Relaxed surfaces of ScMn2Ti4 (I4/mmm)

Miller indices refer to the conventional cell with roughly a = 3.1 Å, c = 21.7 Å. A slab's termination, or an adsorbate's site, needn't be the most stable one. Unless it was free, the lattice is the bulk crystal's, which may come from another functional.

A (001) slab (4 Mn, 2 Sc and 8 Ti atoms, net moment 0.1 μB), relaxed in PBEsol with the first 8 atoms held:
14
Lattice="3.055 0 0 0 3.055 0 0 0 35.8054" pbc="T T F"
Mn 0 0 12.256
Sc 1.527 1.527 14.031
Mn 0 0 15.805
Ti 1.527 1.527 16.971
Ti 0 0 18.834
Ti 1.527 1.527 20.611
Ti 0 0 22.474
Mn 1.527 1.527 23.64
Ti 1.527 1.527 7.525
Ti 0 0 9.204
Ti 1.527 1.527 11.095
Sc 0 0 25.418
Mn 1.527 1.527 27.178
Ti 0 0 28.339
